Relaxed crystal structures

Bi4CrWO12 (C2), relaxed in r2SCAN+U:
{"group": "C2", "cell": {"a": 15.755, "b": 5.714, "c": 5.682, "beta": 92.2}, "sites": [["Bi", "4c", 0.1715, 0, 0.4743], ["Bi", "4c", 0.1733, 0.5232, 0.0056], ["Cr", "2a", 0, 0.9921, 0], ["W", "2b", 0, 0.5477, 0.5], ["O", "4c", 0.0456, 0.8263, 0.8001], ["O", "4c", 0.0517, 0.3548, 0.6981], ["O", "4c", 0.08, 0.1378, 0.124], ["O", "4c", 0.0978, 0.6665, 0.3717], ["O", "4c", 0.2477, 0.7879, 0.7449], ["O", "4c", 0.2486, 0.8004, 0.2296]]}

Li4Bi2WO10 (Pc), relaxed in r2SCAN+U:
{"group": "Pc", "cell": {"a": 5.033, "b": 14.989, "c": 5.277, "beta": 90.87}, "sites": [["Bi", "2a", 0.5, 0.0589, 0.25], ["Bi", "2a", -0.0022, 0.2422, 0.2479], ["W", "2a", 0.0268, 0.3682, 0.7489], ["Li", "2a", 0.002, 0.1146, 0.7511], ["Li", "2a", 0.5066, 0.1997, 0.7484], ["Li", "2a", 0.0295, 0.4492, 0.2367], ["Li", "2a", 0.5422, 0.4453, 0.3748], ["O", "2a", 0.2807, 0.0487, 0.5758], ["O", "2a", 0.7199, 0.0489, 0.9242], ["O", "2a", 0.2542, 0.1528, 0.0668], ["O", "2a", 0.748, 0.1526, 0.4337], ["O", "2a", 0.2133, 0.2599, 0.5795], ["O", "2a", 0.8033, 0.2604, 0.9084], ["O", "2a", 0.215, 0.3501, 0.0573], ["O", "2a", 0.8105, 0.3532, 0.4376], ["O", "2a", 0.2525, 0.4471, 0.6076], ["O", "2a", 0.8024, 0.4515, 0.8682]]}

LiBiO3 (Pnna), relaxed in r2SCAN+U:
{"group": "Pnna", "cell": {"a": 5.44, "b": 5.022, "c": 8.935}, "sites": [["Li", "4c", 0.25, 0, 0.1967], ["Bi", "4c", 0.25, 0, 0.5953], ["O", "4d", 0.5732, 0.25, 0.25], ["O", "8e", 0.0797, 0.213, 0.4149]]}

YBi7W2Te2O24 (P1), relaxed in r2SCAN+U:
{"group": "P1", "cell": {"a": 5.363, "b": 16.629, "c": 5.35, "alpha": 89.86, "beta": 90.18, "gamma": 90}, "sites": [["Y", "1a", 0.4858, 0.0804, 1.0145], ["Bi", "1a", 0.0128, 0.0753, 0.5186], ["Bi", "1a", 0.5119, 0.9268, 0.514], ["Bi", "1a", 0.9877, 0.9273, 1.0134], ["Bi", "1a", 0.5162, 0.4249, 1.0095], ["Bi", "1a", 0.9857, 0.422, 0.4869], ["Bi", "1a", 0.4809, 0.5776, 0.5008], ["Bi", "1a", 0.0162, 0.581, 0.9767], ["W", "1a", 0.015, 0.2482, 0.0092], ["W", "1a", 0.9998, 0.7521, 0.5286], ["Te", "1a", 0.5049, 0.2455, 0.5093], ["Te", "1a", 0.5027, 0.7513, 0.0286], ["O", "1a", 0.0897, 0.1391, 0.0272], ["O", "1a", 0.4511, 0.1376, 0.5932], ["O", "1a", 0.9374, 0.8609, 0.5518], ["O", "1a", 0.5544, 0.8624, 0.0574], ["O", "1a", 0.2522, 1.0019, 0.2738], ["O", "1a", 0.2448, 0.9989, 0.7692], ["O", "1a", 0.7477, 0.0044, 0.7746], ["O", "1a", 0.7496, 0.0053, 0.2699], ["O", "1a", 0.2468, 0.5, 0.2571], ["O", "1a", 0.2571, 0.5005, 0.7595], ["O", "1a", 0.7554, 0.4984, 0.7577], ["O", "1a", 0.7439, 0.4993, 0.2608], ["O", "1a", 0.6866, 0.2101, 0.2174], ["O", "1a", 0.8024, 0.2379, 0.7308], ["O", "1a", 0.2956, 0.7717, 0.742], ["O", "1a", 0.206, 0.7632, 0.2455], ["O", "1a", 0.1969, 0.2578, 0.3295], ["O", "1a", 0.2928, 0.2731, 0.8175], ["O", "1a", 0.7968, 0.7341, 0.831], ["O", "1a", 0.7115, 0.7319, 0.3281], ["O", "1a", 0.5617, 0.3558, 0.4858], ["O", "1a", 0.9274, 0.3544, 0.0717], ["O", "1a", 0.4426, 0.6397, 0.0239], ["O", "1a", 0.0664, 0.6395, 0.5629]]}

Bi4W2TeO15 (C2/c), relaxed in r2SCAN+U:
{"group": "C2/c", "cell": {"a": 40.777, "b": 5.381, "c": 5.385, "beta": 95.19}, "sites": [["Bi", "8f", 0.1159, 0.232, 0.932], ["Bi", "8f", 0.1793, 0.2655, 0.4593], ["W", "8f", 0.0451, 0.2547, 0.3608], ["Te", "4c", 0.25, 0.25, 0], ["O", "4e", 0, 0.3092, 0.25], ["O", "8f", 0.0387, 0.0489, 0.6098], ["O", "8f", 0.0518, 0.4602, 0.0338], ["O", "8f", 0.0895, 0.1814, 0.3387], ["O", "8f", 0.1475, 0.0049, 0.6825], ["O", "8f", 0.1479, 0.4958, 0.1837], ["O", "8f", 0.2046, 0.3108, 0.9767], ["O", "8f", 0.2416, 0.0514, 0.6942]]}

Bi4W2TeO15 (C2/c), relaxed in r2SCANh:
{"group": "C2/c", "cell": {"a": 40.634, "b": 5.369, "c": 5.374, "beta": 95.44}, "sites": [["Bi", "8f", 0.1159, 0.2314, 0.9375], ["Bi", "8f", 0.1792, 0.2663, 0.4689], ["W", "8f", 0.045, 0.2552, 0.3651], ["Te", "4c", 0.25, 0.25, 0], ["O", "4e", 0, 0.3077, 0.25], ["O", "8f", 0.0387, 0.0502, 0.6124], ["O", "8f", 0.0517, 0.46, 0.0356], ["O", "8f", 0.0893, 0.1818, 0.3416], ["O", "8f", 0.1473, 0.006, 0.6874], ["O", "8f", 0.148, 0.4944, 0.1885], ["O", "8f", 0.2046, 0.31, 0.9732], ["O", "8f", 0.2419, 0.048, 0.6974]]}

Bi4W2TeO15 (P1), relaxed in r2SCAN+U:
{"group": "P1", "cell": {"a": 20.757, "b": 5.346, "c": 5.364, "alpha": 89.99, "beta": 96.53, "gamma": 82.52}, "sites": [["Bi", "1a", 0.2318, 0.116, 0.932], ["Bi", "1a", 0.7689, 0.3379, 0.6467], ["Bi", "1a", 0.7696, 0.8739, 0.146], ["Bi", "1a", 0.2318, 0.6485, 0.4291], ["Bi", "1a", 0.3586, 0.0871, 0.4851], ["Bi", "1a", 0.6421, 0.4356, 0.0927], ["Bi", "1a", 0.6424, 0.9006, 0.597], ["Bi", "1a", 0.3581, 0.5545, 0.9798], ["Te", "1a", 0.091, 0.202, 0.3997], ["Te", "1a", 0.5, -0.0041, 0.0755], ["W", "1a", 0.9105, 0.292, 0.2356], ["W", "1a", 0.9109, 0.7817, 0.7356], ["W", "1a", 0.092, 0.7065, 0.9014], ["W", "1a", 0.5, 0.4937, 0.5756], ["O", "1a", 0.001, 0.3188, 0.3525], ["O", "1a", -0.0003, 0.679, 0.8463], ["O", "1a", 0.078, -0.0118, 0.6771], ["O", "1a", 0.9247, 0.08, 0.9875], ["O", "1a", 0.9234, 0.985, 0.4866], ["O", "1a", 0.0773, 0.9222, 0.1764], ["O", "1a", 0.1054, 0.4116, 0.124], ["O", "1a", 0.896, 0.5038, 0.5584], ["O", "1a", 0.897, 0.5865, 1.0603], ["O", "1a", 0.1061, 0.4744, 0.6268], ["O", "1a", 0.1818, 0.093, 0.4468], ["O", "1a", 0.8225, 0.2626, 0.2384], ["O", "1a", 0.8223, 0.9039, 0.75], ["O", "1a", 0.1812, 0.7196, 0.9485], ["O", "1a", 0.294, 0.845, 0.7176], ["O", "1a", 0.7066, 0.1467, 0.8905], ["O", "1a", 0.7067, 0.1306, 0.3899], ["O", "1a", 0.2945, 0.8554, 0.2185], ["O", "1a", 0.2963, 0.3542, 0.2184], ["O", "1a", 0.7041, 0.6322, 0.388], ["O", "1a", 0.7053, 0.6472, 0.8899], ["O", "1a", 0.2953, 0.344, 0.7204], ["O", "1a", 0.4096, 0.1024, 1.0585], ["O", "1a", 0.59, 0.5182, 0.634], ["O", "1a", 0.5904, 0.8864, 0.1198], ["O", "1a", 0.4102, 0.4714, 0.5669], ["O", "1a", 0.4834, 0.7947, 0.7846], ["O", "1a", 0.5158, 0.2802, 0.882], ["O", "1a", 0.5142, 0.1982, 0.3804], ["O", "1a", 0.4862, 0.7091, 0.2887]]}

Bi8W4Te2O29 (P1), relaxed in r2SCAN+U:
{"group": "P1", "cell": {"a": 20.402, "b": 5.415, "c": 5.46, "alpha": 89.94, "beta": 94.05, "gamma": 81.19}, "sites": [["Bi", "1a", 0.2318, 0.116, 0.932], ["Bi", "1a", 0.7643, 0.3752, 0.605], ["Bi", "1a", 0.7644, 0.9067, 0.1042], ["Bi", "1a", 0.2318, 0.6526, 0.4317], ["Bi", "1a", 0.3606, 0.0796, 0.4388], ["Bi", "1a", 0.6373, 0.479, 0.0967], ["Bi", "1a", 0.6374, 0.948, 0.5939], ["Bi", "1a", 0.3578, 0.5575, 0.9308], ["Te", "1a", 0.4951, 0.0465, 0.0029], ["Te", "1a", 0.4983, 0.5295, 0.5006], ["W", "1a", 0.0924, 0.2111, 0.3535], ["W", "1a", 0.9101, 0.3116, 0.1479], ["W", "1a", 0.9103, 0.8074, 0.6478], ["W", "1a", 0.0927, 0.701, 0.853], ["O", "1a", 0.004, 0.3164, 0.249], ["O", "1a", 0.004, 0.6958, 0.7545], ["O", "1a", 0.0807, 0.0049, 0.5933], ["O", "1a", 0.9247, 0.0882, 0.9117], ["O", "1a", 0.9257, 1.0137, 0.412], ["O", "1a", 0.0826, 0.9209, 0.0932], ["O", "1a", 0.1098, 0.4153, 0.0339], ["O", "1a", 0.9, 0.5367, 0.4672], ["O", "1a", 0.899, 0.5947, 0.9667], ["O", "1a", 0.1083, 0.4789, 0.5316], ["O", "1a", 0.1839, 0.0817, 0.3241], ["O", "1a", 0.8225, 0.2942, 0.1792], ["O", "1a", 0.8224, 0.9266, 0.6742], ["O", "1a", 0.1831, 0.7232, 0.812], ["O", "1a", 0.2994, 0.8437, 0.6699], ["O", "1a", 0.7043, 0.178, 0.8535], ["O", "1a", 0.704, 0.1758, 0.3523], ["O", "1a", 0.2988, 0.8361, 0.1586], ["O", "1a", 0.2988, 0.3322, 0.1595], ["O", "1a", 0.7033, 0.6792, 0.3457], ["O", "1a", 0.7031, 0.6778, 0.8478], ["O", "1a", 0.2973, 0.3415, 0.6727], ["O", "1a", 0.5877, 0.5882, 0.4997], ["O", "1a", 0.5838, 0.8991, 0.0018], ["O", "1a", 0.4103, 0.4519, 0.4892], ["O", "1a", 0.4685, 0.8187, 0.7038], ["O", "1a", 0.5275, 0.318, 0.7873], ["O", "1a", 0.5286, 0.2382, 0.2977], ["O", "1a", 0.4701, 0.7505, 0.2156]]}

Bi4V2W2O17 (P1), relaxed in r2SCAN+U:
{"group": "P1", "cell": {"a": 5.849, "b": 4.938, "c": 12.439, "alpha": 94.76, "beta": 91.95, "gamma": 83.16}, "sites": [["Bi", "1a", 0, 0, 0.505], ["Bi", "1a", -0.2741, 0.4301, 0.8063], ["Bi", "1a", 0.2769, 0.4069, 1.0146], ["Bi", "1a", 0.4741, -0.061, 0.2897], ["W", "1a", -0.2474, -0.01, 0.0534], ["W", "1a", -0.0625, 0.4271, 0.2499], ["V", "1a", 0.4252, 0.46, 0.5157], ["V", "1a", 0.2941, -0.0436, 0.7788], ["O", "1a", 0.4318, -0.0032, 0.059], ["O", "1a", 0.7798, 0.7175, 0.1479], ["O", "1a", 0.6456, 0.2985, 0.9621], ["O", "1a", -0.131, 0.7762, 0.9421], ["O", "1a", 0.668, 0.2441, 0.2107], ["O", "1a", 0.2027, 0.5492, 0.2155], ["O", "1a", 0.0732, 0.1719, 0.338], ["O", "1a", 0.8037, 0.6804, 0.3527], ["O", "1a", 1.0005, 0.1906, 0.1012], ["O", "1a", 0.6122, 0.525, 0.6142], ["O", "1a", 0.1845, 0.3415, 0.5598], ["O", "1a", 0.568, 0.2164, 0.4276], ["O", "1a", 0.3181, 0.7624, 0.4511], ["O", "1a", 0.535, 0.0828, 0.7433], ["O", "1a", 0.1104, 0.8943, 0.6743], ["O", "1a", 0.3903, 0.6549, 0.8384], ["O", "1a", 0.1411, 0.189, 0.8693]]}

YBi11W4Te4O42 (P1), relaxed in r2SCAN+U:
{"group": "P1", "cell": {"a": 5.368, "b": 28.741, "c": 5.367, "alpha": 87.9, "beta": 89.98, "gamma": 84.59}, "sites": [["Y", "1a", 0.5368, 0.8998, -0.0185], ["Bi", "1a", 0.466, 0.1001, 0.9692], ["Bi", "1a", 0.9381, 0.0998, 0.4626], ["Bi", "1a", 0.3886, 0.1903, 0.4315], ["Bi", "1a", 0.925, 0.1906, 0.9268], ["Bi", "1a", 0.2229, 0.5203, 0.5633], ["Bi", "1a", 0.7562, 0.5203, 0.063], ["Bi", "1a", 0.2093, 0.6105, 0.028], ["Bi", "1a", 0.6787, 0.6105, 0.5277], ["Bi", "1a", 0.0807, 0.8113, 0.0075], ["Bi", "1a", 0.6007, 0.8115, 0.5051], ["Bi", "1a", 0.0606, 0.8978, 0.4887], ["W", "1a", 0.3605, 0.2906, 0.9357], ["W", "1a", 0.85, 0.2907, 0.4359], ["W", "1a", 0.2951, 0.4189, 0.0691], ["W", "1a", 0.7862, 0.4189, 0.5691], ["Te", "1a", 0.0064, -0.0019, -0.0111], ["Te", "1a", 0.5037, -0.0023, 0.4899], ["Te", "1a", 0.6437, 0.7101, 0.0225], ["Te", "1a", 0.1436, 0.7101, 0.5225], ["O", "1a", 0.705, 0.9784, 0.1867], ["O", "1a", 0.8127, 0.987, 0.6933], ["O", "1a", 0.1924, 0.0079, 0.2945], ["O", "1a", 0.2972, 0.0143, 0.7857], ["O", "1a", 0.123, 0.9349, 1], ["O", "1a", 0.4767, 0.9339, 0.5478], ["O", "1a", 0.5408, 0.0613, 0.446], ["O", "1a", 0.9019, 0.0619, -0.0121], ["O", "1a", 0.1746, 0.1449, 0.2111], ["O", "1a", 0.1843, 0.1452, 0.7102], ["O", "1a", 0.6755, 0.144, 0.2116], ["O", "1a", 0.685, 0.1437, 0.7101], ["O", "1a", 0.3179, 0.2272, -0.0013], ["O", "1a", 0.9572, 0.2272, 0.5018], ["O", "1a", 0.1524, 0.2994, 0.6776], ["O", "1a", 0.0503, 0.2991, 0.1778], ["O", "1a", 0.653, 0.2806, 0.771], ["O", "1a", 0.5687, 0.2804, 0.2708], ["O", "1a", 0.3824, 0.3542, 0.0032], ["O", "1a", 0.764, 0.3542, 0.5017], ["O", "1a", 0.0952, 0.4095, 0.3267], ["O", "1a", -0.0048, 0.4094, 0.8267], ["O", "1a", 0.5779, 0.4278, 0.2347], ["O", "1a", 0.4941, 0.4277, 0.7346], ["O", "1a", 0.1916, 0.4817, 1.0066], ["O", "1a", 0.826, 0.4817, 0.5077], ["O", "1a", 0.9705, 0.5645, 0.2878], ["O", "1a", 0.9639, 0.5645, 0.7878], ["O", "1a", 0.4691, 0.5652, 0.2893], ["O", "1a", 0.4645, 0.5652, 0.7893], ["O", "1a", 0.615, 0.6453, 0.0454], ["O", "1a", 0.2378, 0.6453, 0.5449], ["O", "1a", 0.848, 0.6973, 0.7245], ["O", "1a", 0.9524, 0.6974, 0.2242], ["O", "1a", 0.3335, 0.7211, 0.8242], ["O", "1a", 0.443, 0.7212, 0.3241], ["O", "1a", 0.67, 0.7745, 0], ["O", "1a", 0.0523, 0.7743, 0.5006], ["O", "1a", 0.8174, 0.857, 0.2448], ["O", "1a", 0.8191, 0.856, 0.7487], ["O", "1a", 0.3218, 0.8554, 0.2485], ["O", "1a", 0.3176, 0.8539, 0.7469]]}

LaBi11W4Te4O42 (P1), relaxed in r2SCAN+U:
{"group": "P1", "cell": {"a": 5.381, "b": 28.812, "c": 5.382, "alpha": 88.04, "beta": 90.07, "gamma": 84.73}, "sites": [["La", "1a", 0.5499, 0.9068, 1.0049], ["Bi", "1a", 0.4616, 0.1017, 0.9552], ["Bi", "1a", 0.9322, 0.102, 0.4568], ["Bi", "1a", 0.3831, 0.1918, 0.4206], ["Bi", "1a", 0.9216, 0.1918, 0.9214], ["Bi", "1a", 0.2233, 0.5204, 0.56], ["Bi", "1a", 0.7562, 0.5204, 0.0597], ["Bi", "1a", 0.2116, 0.6101, 0.024], ["Bi", "1a", 0.6801, 0.6101, 0.5239], ["Bi", "1a", 0.0888, 0.8105, 0.0251], ["Bi", "1a", 0.6043, 0.8105, 0.5264], ["Bi", "1a", 0.065, 0.8957, 0.5055], ["W", "1a", 0.3587, 0.2912, 0.9335], ["W", "1a", 0.8481, 0.2912, 0.4334], ["W", "1a", 0.2936, 0.419, 0.0684], ["W", "1a", 0.7857, 0.419, 0.5683], ["Te", "1a", -0.0052, 0.9999, 0.9944], ["Te", "1a", 0.4939, 0.9998, 0.4936], ["Te", "1a", 0.6473, 0.7087, 0.0314], ["Te", "1a", 0.147, 0.7087, 0.5315], ["O", "1a", 0.6922, 0.9883, 0.1903], ["O", "1a", 0.7949, 0.9858, 0.7045], ["O", "1a", 0.1831, 0.0115, 0.2972], ["O", "1a", 0.2999, 0.0069, 0.8015], ["O", "1a", 0.0802, 0.9355, 0.0218], ["O", "1a", 0.4765, 0.9351, 0.505], ["O", "1a", 0.5222, 0.0638, 0.4809], ["O", "1a", 0.9086, 0.0641, 0.968], ["O", "1a", 0.1689, 0.1461, 0.205], ["O", "1a", 0.1802, 0.146, 0.7052], ["O", "1a", 0.6687, 0.1452, 0.205], ["O", "1a", 0.6805, 0.1453, 0.7053], ["O", "1a", 0.3142, 0.2277, 0.9987], ["O", "1a", 0.9542, 0.2277, 0.4991], ["O", "1a", 0.1485, 0.2995, 0.6779], ["O", "1a", 0.0493, 0.2994, 0.1778], ["O", "1a", 0.6483, 0.2807, 0.767], ["O", "1a", 0.5681, 0.2806, 0.2669], ["O", "1a", 0.381, 0.3542, 0.0011], ["O", "1a", 0.763, 0.3542, 0.5006], ["O", "1a", 0.0925, 0.4094, 0.3231], ["O", "1a", 0.9971, 0.4093, 0.8231], ["O", "1a", 0.5753, 0.4275, 0.236], ["O", "1a", 0.4964, 0.4274, 0.7359], ["O", "1a", 0.1927, 0.4814, 0.0066], ["O", "1a", 0.826, 0.4814, 0.5072], ["O", "1a", 0.9709, 0.5641, 0.2865], ["O", "1a", 0.9659, 0.5641, 0.7865], ["O", "1a", 0.4697, 0.5645, 0.2885], ["O", "1a", 0.4667, 0.5646, 0.7886], ["O", "1a", 0.615, 0.6441, 0.0548], ["O", "1a", 0.2428, 0.6441, 0.5541], ["O", "1a", 0.8546, 0.6949, 0.7367], ["O", "1a", 0.9533, 0.6951, 0.2362], ["O", "1a", 0.3387, 0.7197, 0.8318], ["O", "1a", 0.4448, 0.7199, 0.3316], ["O", "1a", 0.6773, 0.7727, 0.0085], ["O", "1a", 0.0535, 0.7724, 0.5098], ["O", "1a", 0.826, 0.854, 0.2664], ["O", "1a", 0.8266, 0.854, 0.7641], ["O", "1a", 0.3229, 0.8544, 0.2664], ["O", "1a", 0.3221, 0.8541, 0.7619]]}

LuBi11W4Te4O42 (P1), relaxed in r2SCAN+U:
{"group": "P1", "cell": {"a": 5.362, "b": 28.761, "c": 5.365, "alpha": 87.69, "beta": 89.95, "gamma": 84.44}, "sites": [["Lu", "1a", 0.5255, 0.8968, 0.9602], ["Bi", "1a", 0.4705, 0.0997, 0.9777], ["Bi", "1a", 0.9429, 0.0996, 0.472], ["Bi", "1a", 0.3919, 0.1901, 0.4378], ["Bi", "1a", 0.9275, 0.1903, 0.934], ["Bi", "1a", 0.2217, 0.52, 0.5631], ["Bi", "1a", 0.7553, 0.52, 0.0631], ["Bi", "1a", 0.2066, 0.6103, 0.0266], ["Bi", "1a", 0.6763, 0.6103, 0.5264], ["Bi", "1a", 0.0729, 0.811, -0.0099], ["Bi", "1a", 0.5957, 0.8113, 0.4878], ["Bi", "1a", 0.0539, 0.8981, 0.4684], ["W", "1a", 0.3619, 0.2906, 0.9383], ["W", "1a", 0.8516, 0.2906, 0.4385], ["W", "1a", 0.2955, 0.4188, 0.0691], ["W", "1a", 0.7862, 0.4188, 0.5691], ["Te", "1a", 0.0125, 0.998, 0.9911], ["Te", "1a", 0.5092, 0.9974, 0.493], ["Te", "1a", 0.6395, 0.7101, 0.0143], ["Te", "1a", 0.1395, 0.7102, 0.5142], ["O", "1a", 0.7141, 0.9779, 0.1928], ["O", "1a", 0.8192, 0.9856, 0.6977], ["O", "1a", 0.1993, 0.009, 0.2949], ["O", "1a", 0.3001, 0.0153, 0.7856], ["O", "1a", 0.1386, 0.9353, 1.0075], ["O", "1a", 0.4742, 0.9341, 0.5557], ["O", "1a", 0.55, 0.061, 0.4493], ["O", "1a", 0.9034, 0.0617, 0.9861], ["O", "1a", 0.1784, 0.145, 0.2175], ["O", "1a", 0.1873, 0.1452, 0.7165], ["O", "1a", 0.6798, 0.1438, 0.2176], ["O", "1a", 0.688, 0.1435, 0.7163], ["O", "1a", 0.3205, 0.2272, 1.0024], ["O", "1a", 0.9594, 0.2273, 0.5044], ["O", "1a", 0.1541, 0.2995, 0.6795], ["O", "1a", 0.0513, 0.2993, 0.1797], ["O", "1a", 0.6551, 0.2807, 0.774], ["O", "1a", 0.5697, 0.2806, 0.2739], ["O", "1a", 0.3832, 0.3543, 0.004], ["O", "1a", 0.7647, 0.3543, 0.5035], ["O", "1a", 0.096, 0.4095, 0.3276], ["O", "1a", 0.9946, 0.4095, 0.8276], ["O", "1a", 0.5785, 0.4279, 0.234], ["O", "1a", 0.4932, 0.4278, 0.7339], ["O", "1a", 0.1904, 0.4817, 0.0057], ["O", "1a", 0.8254, 0.4817, 0.5059], ["O", "1a", 0.9688, 0.5644, 0.286], ["O", "1a", 0.9616, 0.5644, 0.786], ["O", "1a", 0.4674, 0.5652, 0.2874], ["O", "1a", 0.4621, 0.5652, 0.7873], ["O", "1a", 0.6126, 0.6454, 0.0381], ["O", "1a", 0.2337, 0.6454, 0.5376], ["O", "1a", 0.8428, 0.6978, 0.7155], ["O", "1a", 0.9491, 0.6979, 0.2152], ["O", "1a", 0.3288, 0.7213, 0.8161], ["O", "1a", 0.4391, 0.7213, 0.316], ["O", "1a", 0.664, 0.7746, -0.0088], ["O", "1a", 0.0483, 0.7745, 0.4921], ["O", "1a", 0.8094, 0.858, 0.2261], ["O", "1a", 0.8125, 0.8559, 0.7325], ["O", "1a", 0.3172, 0.855, 0.2334], ["O", "1a", 0.312, 0.8533, 0.7329]]}
